Relaxed structures from a DFT study of SiH2(NEt2)2 adsorbed on bare Ru(0001)

They can include metastable forms and reference structures, such as a clean host or a free molecule. Learned potentials proposed many of the starting structures, and made any amorphous part.

A slab (C8H22N2Ru100Si), relaxed in r2SCAN+rVV10 with the first 50 atoms held:
133
Lattice="13.485 0 0 -6.7425 11.6784 0 0 0 30" pbc="T T F"
Ru 0 1.557 5
Ru 2.697 1.557 5
Ru 5.394 1.557 5
Ru 8.091 1.557 5
Ru 10.788 1.557 5
Ru -1.349 3.893 5
Ru 1.349 3.893 5
Ru 4.045 3.893 5
Ru 6.742 3.893 5
Ru 9.44 3.893 5
Ru -2.697 6.229 5
Ru 0 6.229 5
Ru 2.697 6.229 5
Ru 5.394 6.229 5
Ru 8.091 6.229 5
Ru -4.045 8.564 5
Ru -1.349 8.564 5
Ru 1.349 8.564 5
Ru 4.045 8.564 5
Ru 6.742 8.564 5
Ru -5.394 10.9 5
Ru -2.697 10.9 5
Ru 0 10.9 5
Ru 2.697 10.9 5
Ru 5.394 10.9 5
Ru 1.349 0.779 7.126
Ru 4.045 0.779 7.126
Ru 6.742 0.779 7.126
Ru 9.44 0.779 7.126
Ru 12.136 0.779 7.126
Ru 0 3.114 7.126
Ru 2.697 3.114 7.126
Ru 5.394 3.114 7.126
Ru 8.091 3.114 7.126
Ru 10.788 3.114 7.126
Ru -1.349 5.45 7.126
Ru 1.349 5.45 7.126
Ru 4.045 5.45 7.126
Ru 6.742 5.45 7.126
Ru 9.44 5.45 7.126
Ru -2.697 7.786 7.126
Ru 0 7.786 7.126
Ru 2.697 7.786 7.126
Ru 5.394 7.786 7.126
Ru 8.091 7.786 7.126
Ru -4.045 10.121 7.126
Ru -1.349 10.121 7.126
Ru 1.349 10.121 7.126
Ru 4.045 10.121 7.126
Ru 6.742 10.121 7.126
Ru 6.743 3.893 9.248
Ru 2.7 6.224 9.25
Ru -4.04 8.557 9.248
Ru -5.41 10.91 9.23
Ru -2.693 10.903 9.234
Ru 0.016 10.903 9.219
Ru 2.706 10.901 9.243
Ru 5.389 1.549 9.257
Ru 0 1.56 9.259
Ru 2.696 1.551 9.255
Ru 8.09 1.562 9.257
Ru 10.789 1.558 9.254
Ru -1.348 3.896 9.256
Ru 1.349 3.893 9.252
Ru 4.044 3.895 9.251
Ru 9.437 3.887 9.26
Ru -2.696 6.226 9.262
Ru -0.001 6.224 9.251
Ru 5.39 6.223 9.252
Ru 8.085 6.228 9.257
Ru -1.355 8.559 9.253
Ru 1.347 8.566 9.256
Ru 4.044 8.563 9.25
Ru 6.746 8.565 9.253
Ru 5.388 10.896 9.259
Ru 1.33 0.8 11.303
Ru 4.045 0.812 11.312
Ru 6.745 0.795 11.302
Ru 9.436 0.78 11.303
Ru 12.134 0.778 11.305
Ru 0.003 3.118 11.309
Ru 2.7 3.106 11.306
Ru 5.393 3.107 11.303
Ru 8.08 3.102 11.303
Ru 10.795 3.101 11.303
Ru -1.325 5.428 11.3
Ru 1.354 5.446 11.305
Ru 4.046 5.446 11.307
Ru 6.723 5.442 11.301
Ru 9.43 5.422 11.31
Ru 0.042 7.756 11.311
Ru 2.706 7.775 11.306
Ru 5.394 7.784 11.303
Ru 8.051 7.768 11.292
Ru 1.388 10.126 11.315
Ru 4.038 10.112 11.305
Ru 6.709 10.129 11.298
Ru -2.7 7.753 11.381
Ru -4.106 10.133 11.363
Ru -1.335 10.124 11.354
H -0.014 9.44 12.373
H -4.397 10.023 13.031
Si -2.658 9.808 13.245
H 9.753 5.491 13.424
H 8.595 7.875 13.607
N -2.796 8.016 13.64
H 5.788 0.319 13.788
H -0.723 7.927 13.906
H -1.534 6.39 14.101
C -4.058 7.5 14.225
C 9.353 5.991 14.331
C -1.61 7.457 14.344
H 1.822 0.336 14.479
H 8.32 5.669 14.463
N -2.435 10.78 14.64
C 5.444 0.012 14.786
H 0.258 10.211 15.011
H 9.954 5.592 15.15
H -4.209 7.933 15.222
H 5.1 0.928 15.277
C 2.357 0.441 15.427
H 2.927 1.37 15.382
C -0.13 11.082 15.545
H 7.425 0.13 15.635
H -4.08 10.007 15.675
C -3.475 10.919 15.66
C -1.603 7.666 15.852
H -1.726 8.72 16.099
H 1.621 0.531 16.229
H -0.642 7.333 16.248
H -2.383 7.095 16.357
H -0.422 10.769 16.55
H -3.001 10.985 16.648

A slab (C8H22N2Ru100Si), relaxed in r2SCAN+rVV10 with the first 50 atoms held:
133
Lattice="13.485 0 0 -6.7425 11.6784 0 0 0 30" pbc="T T F"
Ru 0 1.557 5
Ru 2.697 1.557 5
Ru 5.394 1.557 5
Ru 8.091 1.557 5
Ru 10.788 1.557 5
Ru -1.349 3.893 5
Ru 1.349 3.893 5
Ru 4.045 3.893 5
Ru 6.742 3.893 5
Ru 9.44 3.893 5
Ru -2.697 6.229 5
Ru 0 6.229 5
Ru 2.697 6.229 5
Ru 5.394 6.229 5
Ru 8.091 6.229 5
Ru -4.045 8.564 5
Ru -1.349 8.564 5
Ru 1.349 8.564 5
Ru 4.045 8.564 5
Ru 6.742 8.564 5
Ru -5.394 10.9 5
Ru -2.697 10.9 5
Ru 0 10.9 5
Ru 2.697 10.9 5
Ru 5.394 10.9 5
Ru 1.349 0.779 7.126
Ru 4.045 0.779 7.126
Ru 6.742 0.779 7.126
Ru 9.44 0.779 7.126
Ru 12.136 0.779 7.126
Ru 0 3.114 7.126
Ru 2.697 3.114 7.126
Ru 5.394 3.114 7.126
Ru 8.091 3.114 7.126
Ru 10.788 3.114 7.126
Ru -1.349 5.45 7.126
Ru 1.349 5.45 7.126
Ru 4.045 5.45 7.126
Ru 6.742 5.45 7.126
Ru 9.44 5.45 7.126
Ru -2.697 7.786 7.126
Ru 0 7.786 7.126
Ru 2.697 7.786 7.126
Ru 5.394 7.786 7.126
Ru 8.091 7.786 7.126
Ru -4.045 10.121 7.126
Ru -1.349 10.121 7.126
Ru 1.349 10.121 7.126
Ru 4.045 10.121 7.126
Ru 6.742 10.121 7.126
Ru -0.003 1.556 9.249
Ru 4.043 3.896 9.249
Ru 9.434 3.894 9.248
Ru 6.741 8.563 9.25
Ru 2.697 1.557 9.251
Ru 5.392 1.557 9.26
Ru 8.09 1.561 9.252
Ru 10.791 1.554 9.255
Ru -1.345 3.897 9.254
Ru 1.347 3.891 9.257
Ru 6.745 3.889 9.263
Ru -2.698 6.228 9.251
Ru -0.003 6.228 9.254
Ru 2.699 6.228 9.254
Ru 5.391 6.229 9.256
Ru 8.093 6.232 9.256
Ru -4.048 8.564 9.255
Ru -1.349 8.565 9.251
Ru 1.348 8.567 9.254
Ru 4.048 8.566 9.258
Ru -5.393 10.899 9.252
Ru -2.697 10.901 9.254
Ru 0 10.9 9.251
Ru 2.695 10.898 9.26
Ru 5.393 10.904 9.254
Ru 1.349 0.778 11.306
Ru 4.04 0.771 11.304
Ru 6.734 0.773 11.304
Ru 9.429 0.767 11.321
Ru 12.154 0.76 11.301
Ru 0.018 3.119 11.301
Ru 2.685 3.111 11.303
Ru 5.39 3.099 11.311
Ru 8.081 3.114 11.295
Ru 10.792 3.126 11.317
Ru -1.343 5.463 11.303
Ru 1.35 5.451 11.306
Ru 4.027 5.459 11.3
Ru 6.749 5.45 11.327
Ru 9.449 5.463 11.297
Ru -2.697 7.784 11.308
Ru 0 7.785 11.305
Ru 2.696 7.786 11.307
Ru 5.388 7.796 11.307
Ru 8.1 7.798 11.302
Ru -4.047 10.121 11.307
Ru -1.349 10.121 11.307
Ru 1.345 10.114 11.305
Ru 4.05 10.111 11.307
Ru 6.742 10.121 11.308
H 10.734 3.01 13.284
H 9.312 1.102 13.406
H 6.723 5.185 13.386
H 5.3 2.782 13.811
H 4.581 4.398 13.96
H 11.952 1.091 14.239
H 8.185 5.704 14.233
H 6.536 7.486 14.279
H 7.061 1.408 14.439
H -0.56 2.551 14.354
C 10.819 2.946 14.425
C 7.141 5.433 14.419
C 9.203 1.157 14.536
C 4.843 3.493 14.517
H 0.865 11.413 14.487
C 12.019 2.067 14.727
H 11.001 3.975 14.736
H 9.932 0.428 14.907
C 7.796 0.733 14.886
N 9.556 2.499 14.935
H 3.91 3.048 14.87
C 6.372 6.633 14.944
H 5.297 6.45 14.979
N 7.104 4.258 15.248
C 5.786 3.787 15.672
H 12.118 1.915 15.805
Si 8.554 3.571 15.875
H 6.717 6.897 15.946
H 7.642 0.702 15.966
H 9.489 4.682 16.166
H 5.932 2.883 16.266
H 5.317 4.523 16.338
H 8.113 2.839 17.084

A slab (C8H22N2Ru100Si), relaxed in r2SCAN+rVV10 with the first 50 atoms held:
133
Lattice="13.485 0 0 -6.7425 11.6784 0 0 0 30" pbc="T T F"
Ru 0 1.557 5
Ru 2.697 1.557 5
Ru 5.394 1.557 5
Ru 8.091 1.557 5
Ru 10.788 1.557 5
Ru -1.349 3.893 5
Ru 1.349 3.893 5
Ru 4.045 3.893 5
Ru 6.742 3.893 5
Ru 9.44 3.893 5
Ru -2.697 6.229 5
Ru 0 6.229 5
Ru 2.697 6.229 5
Ru 5.394 6.229 5
Ru 8.091 6.229 5
Ru -4.045 8.564 5
Ru -1.349 8.564 5
Ru 1.349 8.564 5
Ru 4.045 8.564 5
Ru 6.742 8.564 5
Ru -5.394 10.9 5
Ru -2.697 10.9 5
Ru 0 10.9 5
Ru 2.697 10.9 5
Ru 5.394 10.9 5
Ru 1.349 0.779 7.126
Ru 4.045 0.779 7.126
Ru 6.742 0.779 7.126
Ru 9.44 0.779 7.126
Ru 12.136 0.779 7.126
Ru 0 3.114 7.126
Ru 2.697 3.114 7.126
Ru 5.394 3.114 7.126
Ru 8.091 3.114 7.126
Ru 10.788 3.114 7.126
Ru -1.349 5.45 7.126
Ru 1.349 5.45 7.126
Ru 4.045 5.45 7.126
Ru 6.742 5.45 7.126
Ru 9.44 5.45 7.126
Ru -2.697 7.786 7.126
Ru 0 7.786 7.126
Ru 2.697 7.786 7.126
Ru 5.394 7.786 7.126
Ru 8.091 7.786 7.126
Ru -4.045 10.121 7.126
Ru -1.349 10.121 7.126
Ru 1.349 10.121 7.126
Ru 4.045 10.121 7.126
Ru 6.742 10.121 7.126
Ru 0 1.566 9.239
Ru 2.704 1.56 9.234
Ru 10.781 1.562 9.235
Ru 0.001 6.232 9.25
Ru -5.402 10.893 9.242
Ru -2.7 10.902 9.245
Ru 2.697 10.9 9.245
Ru 5.4 10.891 9.242
Ru 5.396 1.555 9.26
Ru 8.087 1.555 9.259
Ru -1.344 3.884 9.26
Ru 1.341 3.885 9.258
Ru 4.047 3.896 9.26
Ru 6.74 3.893 9.253
Ru 9.437 3.897 9.257
Ru -2.7 6.233 9.258
Ru 2.697 6.229 9.258
Ru 5.395 6.229 9.252
Ru 8.089 6.228 9.252
Ru -4.04 8.561 9.259
Ru -1.347 8.562 9.251
Ru 1.345 8.563 9.254
Ru 4.041 8.563 9.259
Ru 6.742 8.564 9.257
Ru 0 10.898 9.252
Ru 4.079 0.778 11.3
Ru 6.743 0.777 11.307
Ru 9.41 0.783 11.299
Ru 2.737 3.139 11.296
Ru 5.397 3.113 11.308
Ru 8.09 3.113 11.307
Ru 10.739 3.134 11.293
Ru -1.358 5.466 11.306
Ru 1.367 5.468 11.295
Ru 4.047 5.453 11.303
Ru 6.744 5.451 11.306
Ru 9.432 5.454 11.302
Ru -2.697 7.788 11.307
Ru 0.005 7.792 11.306
Ru 2.694 7.782 11.308
Ru 5.396 7.786 11.305
Ru 8.091 7.786 11.307
Ru -4.029 10.092 11.298
Ru -1.35 10.12 11.305
Ru 1.351 10.12 11.305
Ru 4.034 10.094 11.302
Ru 6.742 10.081 11.303
Ru 1.424 0.747 11.381
Ru 12.065 0.755 11.372
Ru 0 3.146 11.384
H 1.837 0.894 12.987
H 11.646 0.918 12.972
Si 0.014 1.052 13.225
H -1.021 5.374 13.502
N -0.008 2.84 13.627
H 2.085 2.936 13.734
H 11.391 3.008 13.744
H 1.276 4.448 14.077
H 4.546 10.176 14.168
H -4.916 10.82 14.17
C -1.222 3.359 14.312
C 1.227 3.37 14.266
C -1.278 4.866 14.45
H 7.282 9.687 14.5
N 0.018 0.059 14.633
H -2.287 5.177 14.723
C -5.771 10.643 14.828
H 11.619 0.788 15.149
H -0.579 5.253 15.193
C 4.765 10.334 15.229
H -1.295 2.907 15.309
C 5.531 11.636 15.426
H 5.325 9.468 15.586
C 1.36 3.072 15.753
H 3.818 10.369 15.771
H 1.26 2.004 15.945
H 2.346 3.397 16.09
H 0.617 3.603 16.349
H -4.532 9.724 16.322
C -5.281 10.515 16.263
H 12.507 0.101 16.489
H -4.824 11.446 16.606
H 7.397 10.257 16.951

A slab (C8H22N2Ru100Si), relaxed in r2SCAN+rVV10 with the first 50 atoms held:
133
Lattice="13.485 0 0 -6.7425 11.6784 0 0 0 30" pbc="T T F"
Ru 0 1.557 5
Ru 2.697 1.557 5
Ru 5.394 1.557 5
Ru 8.091 1.557 5
Ru 10.788 1.557 5
Ru -1.349 3.893 5
Ru 1.349 3.893 5
Ru 4.045 3.893 5
Ru 6.742 3.893 5
Ru 9.44 3.893 5
Ru -2.697 6.229 5
Ru 0 6.229 5
Ru 2.697 6.229 5
Ru 5.394 6.229 5
Ru 8.091 6.229 5
Ru -4.045 8.564 5
Ru -1.349 8.564 5
Ru 1.349 8.564 5
Ru 4.045 8.564 5
Ru 6.742 8.564 5
Ru -5.394 10.9 5
Ru -2.697 10.9 5
Ru 0 10.9 5
Ru 2.697 10.9 5
Ru 5.394 10.9 5
Ru 1.349 0.779 7.126
Ru 4.045 0.779 7.126
Ru 6.742 0.779 7.126
Ru 9.44 0.779 7.126
Ru 12.136 0.779 7.126
Ru 0 3.114 7.126
Ru 2.697 3.114 7.126
Ru 5.394 3.114 7.126
Ru 8.091 3.114 7.126
Ru 10.788 3.114 7.126
Ru -1.349 5.45 7.126
Ru 1.349 5.45 7.126
Ru 4.045 5.45 7.126
Ru 6.742 5.45 7.126
Ru 9.44 5.45 7.126
Ru -2.697 7.786 7.126
Ru 0 7.786 7.126
Ru 2.697 7.786 7.126
Ru 5.394 7.786 7.126
Ru 8.091 7.786 7.126
Ru -4.045 10.121 7.126
Ru -1.349 10.121 7.126
Ru 1.349 10.121 7.126
Ru 4.045 10.121 7.126
Ru 6.742 10.121 7.126
Ru -0.007 1.562 9.238
Ru -1.358 3.902 9.222
Ru -2.705 6.237 9.244
Ru -5.393 10.888 9.23
Ru 0.005 10.898 9.249
Ru 2.697 10.898 9.248
Ru 2.698 1.565 9.25
Ru 5.398 1.558 9.255
Ru 8.094 1.555 9.252
Ru 10.79 1.561 9.257
Ru 1.354 3.886 9.254
Ru 4.05 3.891 9.26
Ru 6.744 3.89 9.254
Ru 9.438 3.893 9.252
Ru 0.001 6.225 9.256
Ru 2.699 6.231 9.252
Ru 5.396 6.231 9.257
Ru 8.092 6.226 9.253
Ru -4.039 8.563 9.26
Ru -1.347 8.565 9.25
Ru 1.351 8.569 9.251
Ru 4.045 8.564 9.251
Ru 6.74 8.563 9.261
Ru -2.699 10.902 9.253
Ru 5.4 10.9 9.252
Ru 4.09 0.756 11.293
Ru 6.755 0.775 11.304
Ru 9.443 0.777 11.3
Ru 12.098 0.772 11.317
Ru 5.439 3.108 11.296
Ru 8.098 3.11 11.307
Ru 10.774 3.115 11.3
Ru 9.442 5.444 11.303
Ru -1.372 5.473 11.312
Ru 1.351 5.496 11.31
Ru 4.06 5.468 11.307
Ru 6.759 5.45 11.301
Ru -2.685 7.781 11.304
Ru 0.008 7.795 11.305
Ru 2.691 7.799 11.304
Ru 5.396 7.793 11.303
Ru 8.093 7.782 11.305
Ru -4.032 10.088 11.3
Ru -1.344 10.12 11.303
Ru 1.355 10.121 11.306
Ru 4.049 10.116 11.302
Ru 6.737 10.089 11.299
Ru 1.378 0.723 11.38
Ru -0.012 3.12 11.373
Ru 2.738 3.121 11.379
H -0.061 4.626 12.379
H 1.654 0.423 12.995
Si 1.003 2.121 13.251
H 4.33 5.037 13.448
H 12.193 0.682 13.462
H 3.69 1.187 13.635
N 2.566 2.957 13.664
H 1.739 4.873 13.782
H 4.607 2.622 14.047
C 3.652 2.115 14.226
C 2.48 4.282 14.334
C 3.785 5.045 14.412
H 7 10.619 14.358
C 12.53 0.72 14.526
N 0.127 1.686 14.677
H 3.59 6.086 14.673
H 5.319 10.312 14.814
H -0.53 4.393 14.969
C 6.163 10.992 14.954
H 11.645 1.075 15.065
H 4.481 4.627 15.141
H 2.087 4.162 15.349
H -1.913 3.388 15.379
C 3.502 1.746 15.693
C -0.922 3.701 15.717
H 2.584 1.18 15.861
C 0.003 2.501 15.885
H 4.346 1.12 15.986
H 6.458 10.973 16.006
H 0.994 2.828 16.202
H 3.499 2.624 16.341
H -0.363 1.851 16.688
H -1.037 4.239 16.66

A slab (C8H22N2Ru100Si), relaxed in r2SCAN+rVV10 with the first 50 atoms held:
133
Lattice="13.485 0 0 -6.7425 11.6784 0 0 0 30" pbc="T T F"
Ru 0 1.557 5
Ru 2.697 1.557 5
Ru 5.394 1.557 5
Ru 8.091 1.557 5
Ru 10.788 1.557 5
Ru -1.349 3.893 5
Ru 1.349 3.893 5
Ru 4.045 3.893 5
Ru 6.742 3.893 5
Ru 9.44 3.893 5
Ru -2.697 6.229 5
Ru 0 6.229 5
Ru 2.697 6.229 5
Ru 5.394 6.229 5
Ru 8.091 6.229 5
Ru -4.045 8.564 5
Ru -1.349 8.564 5
Ru 1.349 8.564 5
Ru 4.045 8.564 5
Ru 6.742 8.564 5
Ru -5.394 10.9 5
Ru -2.697 10.9 5
Ru 0 10.9 5
Ru 2.697 10.9 5
Ru 5.394 10.9 5
Ru 1.349 0.779 7.126
Ru 4.045 0.779 7.126
Ru 6.742 0.779 7.126
Ru 9.44 0.779 7.126
Ru 12.136 0.779 7.126
Ru 0 3.114 7.126
Ru 2.697 3.114 7.126
Ru 5.394 3.114 7.126
Ru 8.091 3.114 7.126
Ru 10.788 3.114 7.126
Ru -1.349 5.45 7.126
Ru 1.349 5.45 7.126
Ru 4.045 5.45 7.126
Ru 6.742 5.45 7.126
Ru 9.44 5.45 7.126
Ru -2.697 7.786 7.126
Ru 0 7.786 7.126
Ru 2.697 7.786 7.126
Ru 5.394 7.786 7.126
Ru 8.091 7.786 7.126
Ru -4.045 10.121 7.126
Ru -1.349 10.121 7.126
Ru 1.349 10.121 7.126
Ru 4.045 10.121 7.126
Ru 6.742 10.121 7.126
Ru 0 1.556 9.249
Ru 2.702 1.561 9.246
Ru -1.351 3.896 9.249
Ru -2.695 6.229 9.249
Ru 2.697 6.229 9.245
Ru 5.396 6.219 9.237
Ru 4.037 8.575 9.242
Ru 6.749 8.57 9.244
Ru -5.388 10.906 9.232
Ru 5.387 10.899 9.239
Ru 5.394 1.554 9.254
Ru 8.09 1.556 9.253
Ru 10.784 1.564 9.252
Ru 1.347 3.894 9.252
Ru 4.041 3.891 9.259
Ru 6.744 3.891 9.258
Ru 9.441 3.888 9.259
Ru -0.003 6.227 9.253
Ru 8.086 6.238 9.259
Ru -4.054 8.563 9.259
Ru -1.348 8.562 9.257
Ru 1.344 8.561 9.259
Ru -2.693 10.901 9.258
Ru 0 10.899 9.251
Ru 2.692 10.901 9.255
Ru 1.369 0.802 11.315
Ru 4.046 0.774 11.305
Ru 6.745 0.775 11.305
Ru 9.444 0.772 11.306
Ru 12.115 0.805 11.314
Ru -0.002 3.122 11.304
Ru 2.689 3.11 11.303
Ru 5.392 3.111 11.307
Ru 8.089 3.103 11.302
Ru 10.794 3.108 11.304
Ru -1.339 5.448 11.304
Ru 1.351 5.448 11.303
Ru 4.033 5.42 11.299
Ru 6.738 5.395 11.294
Ru 9.453 5.429 11.307
Ru -2.669 7.788 11.296
Ru -0.004 7.784 11.31
Ru 2.669 7.785 11.301
Ru -4.012 10.133 11.299
Ru -1.348 10.118 11.304
Ru 1.35 10.12 11.306
Ru 4.006 10.133 11.301
Ru 5.345 7.737 11.358
Ru 8.12 7.773 11.384
Ru 6.743 10.153 11.376
H -6.704 11.646 12.384
H 5.324 7.347 12.985
Si 6.35 8.813 13.243
H 9.579 5.741 13.471
N 7.876 7.87 13.629
H 6.988 5.977 13.739
H -4.551 9.67 13.756
H -3.572 8.241 14.042
H 3.07 8.184 14.148
C 7.732 6.556 14.304
C -4.545 8.695 14.266
H 5.77 11.326 14.302
C 9.015 5.762 14.424
H 4.098 10.855 14.508
H 8.794 4.729 14.693
N 5.535 9.301 14.682
C 5.114 10.687 14.896
H 9.707 6.178 15.158
H 5.18 7.309 15.18
C 3.29 8.312 15.214
H 7.312 6.709 15.306
C 4.795 8.295 15.453
H 2.833 9.248 15.536
H 2.812 7.496 15.759
C -4.708 8.914 15.763
H 7.791 9.322 15.989
H -3.95 9.624 16.099
H -4.574 7.994 16.334
H 11.67 0.5 16.43
C 5.179 11.119 16.354
H 5.007 8.419 16.523
H 6.181 10.975 16.763
H 4.473 10.568 16.978

The free adsorbate (C8H22N2Si), relaxed in r2SCAN+rVV10:
33
C8H22N2Si
Si 0.372 0.1 1.213
H -0.168 -0.796 2.269
H 1.247 1.128 1.847
C -0.017 -2.665 -0.242
C 0.927 -1.649 -0.862
N 1.426 -0.663 0.094
C 2.742 -0.131 -0.234
C 3.883 -1.06 0.163
H 0.474 -3.201 0.572
H -0.912 -2.187 0.159
H -0.337 -3.389 -0.993
H 1.784 -2.18 -1.286
H 0.425 -1.148 -1.705
H 2.793 0.08 -1.313
H 2.87 0.828 0.274
H 3.78 -2.041 -0.304
H 3.894 -1.203 1.244
H 4.846 -0.645 -0.142
C -3.414 0.14 -0.006
C -2.37 0.616 0.997
N -1.031 0.716 0.437
C -0.864 1.611 -0.701
C -1.183 3.072 -0.401
H -3.11 -0.804 -0.463
H -3.572 0.866 -0.805
H -4.373 -0.011 0.493
H -2.696 1.573 1.427
H -2.322 -0.09 1.83
H 0.175 1.527 -1.035
H -1.477 1.268 -1.545
H -2.234 3.207 -0.139
H -0.578 3.435 0.432
H -0.979 3.695 -1.274

A slab (C8H22N2Ru100Si), relaxed in rev-vdW-DF2 with the first 50 atoms held:
133
Lattice="13.5565 0 0 -6.7782 11.7403 0 0 0 30.159" pbc="T T F"
Ru 0 1.565 5.027
Ru 2.711 1.565 5.027
Ru 5.423 1.565 5.027
Ru 8.134 1.565 5.027
Ru 10.845 1.565 5.027
Ru -1.356 3.914 5.027
Ru 1.356 3.914 5.027
Ru 4.066 3.914 5.027
Ru 6.778 3.914 5.027
Ru 9.49 3.914 5.027
Ru -2.711 6.262 5.027
Ru 0 6.262 5.027
Ru 2.711 6.262 5.027
Ru 5.423 6.262 5.027
Ru 8.134 6.262 5.027
Ru -4.066 8.609 5.027
Ru -1.356 8.609 5.027
Ru 1.356 8.609 5.027
Ru 4.066 8.609 5.027
Ru 6.778 8.609 5.027
Ru -5.423 10.958 5.027
Ru -2.711 10.958 5.027
Ru 0 10.958 5.027
Ru 2.711 10.958 5.027
Ru 5.423 10.958 5.027
Ru 1.356 0.783 7.164
Ru 4.066 0.783 7.164
Ru 6.778 0.783 7.164
Ru 9.49 0.783 7.164
Ru 12.2 0.783 7.164
Ru 0 3.131 7.164
Ru 2.711 3.131 7.164
Ru 5.423 3.131 7.164
Ru 8.134 3.131 7.164
Ru 10.845 3.131 7.164
Ru -1.356 5.479 7.164
Ru 1.356 5.479 7.164
Ru 4.066 5.479 7.164
Ru 6.778 5.479 7.164
Ru 9.49 5.479 7.164
Ru -2.711 7.827 7.164
Ru 0 7.827 7.164
Ru 2.711 7.827 7.164
Ru 5.423 7.827 7.164
Ru 8.134 7.827 7.164
Ru -4.066 10.175 7.164
Ru -1.356 10.175 7.164
Ru 1.356 10.175 7.164
Ru 4.066 10.175 7.164
Ru 6.778 10.175 7.164
Ru -0.004 1.565 9.297
Ru 2.71 1.566 9.299
Ru 5.419 1.566 9.304
Ru 8.132 1.569 9.3
Ru 10.847 1.563 9.304
Ru -1.354 3.918 9.303
Ru 1.354 3.912 9.303
Ru 4.064 3.917 9.297
Ru 6.78 3.91 9.309
Ru 9.484 3.915 9.296
Ru -2.713 6.262 9.299
Ru -0.003 6.262 9.302
Ru 2.712 6.262 9.301
Ru 5.419 6.262 9.305
Ru 8.135 6.265 9.304
Ru -4.07 8.61 9.302
Ru -1.357 8.611 9.3
Ru 1.355 8.613 9.302
Ru 4.068 8.611 9.305
Ru 6.776 8.608 9.298
Ru -5.423 10.958 9.3
Ru -2.712 10.959 9.301
Ru -0.002 10.957 9.298
Ru 2.709 10.957 9.308
Ru 5.421 10.962 9.301
Ru 1.354 0.783 11.367
Ru 4.062 0.779 11.365
Ru 6.768 0.78 11.364
Ru 9.477 0.773 11.383
Ru 12.216 0.766 11.361
Ru 0.015 3.135 11.362
Ru 2.703 3.129 11.364
Ru 5.417 3.117 11.366
Ru 8.12 3.132 11.357
Ru 10.848 3.143 11.38
Ru -1.352 5.491 11.364
Ru 1.356 5.48 11.367
Ru 4.052 5.484 11.363
Ru 6.78 5.477 11.389
Ru 9.496 5.491 11.359
Ru -2.712 7.826 11.369
Ru -0.001 7.827 11.366
Ru 2.709 7.828 11.368
Ru 5.417 7.837 11.368
Ru 8.14 7.838 11.363
Ru -4.07 10.175 11.368
Ru -1.357 10.176 11.368
Ru 1.35 10.17 11.366
Ru 4.07 10.168 11.368
Ru 6.777 10.175 11.369
H 10.783 3.011 13.375
H 9.321 1.133 13.506
H 6.774 5.219 13.513
H 5.285 2.779 14.046
H 4.595 4.418 14.139
H 12.032 1.132 14.415
H 8.242 5.738 14.368
H 6.593 7.539 14.379
H -0.571 2.624 14.475
C 10.862 2.984 14.53
C 9.244 1.183 14.649
H 7.083 1.409 14.614
C 7.187 5.475 14.556
H 0.883 11.472 14.633
C 4.854 3.528 14.735
H 11.026 4.032 14.815
C 12.08 2.135 14.867
H 9.996 0.455 14.998
C 7.847 0.737 15.037
N 9.598 2.53 15.046
H 3.914 3.115 15.132
H 5.343 6.519 15.115
C 6.428 6.694 15.066
N 7.142 4.309 15.407
C 5.822 3.859 15.866
H 12.18 2.027 15.959
Si 8.605 3.607 16.014
H 7.723 0.695 16.129
H 6.786 6.979 16.067
H 9.557 4.717 16.297
H 5.974 2.97 16.495
H 5.367 4.627 16.52
H 8.174 2.859 17.228
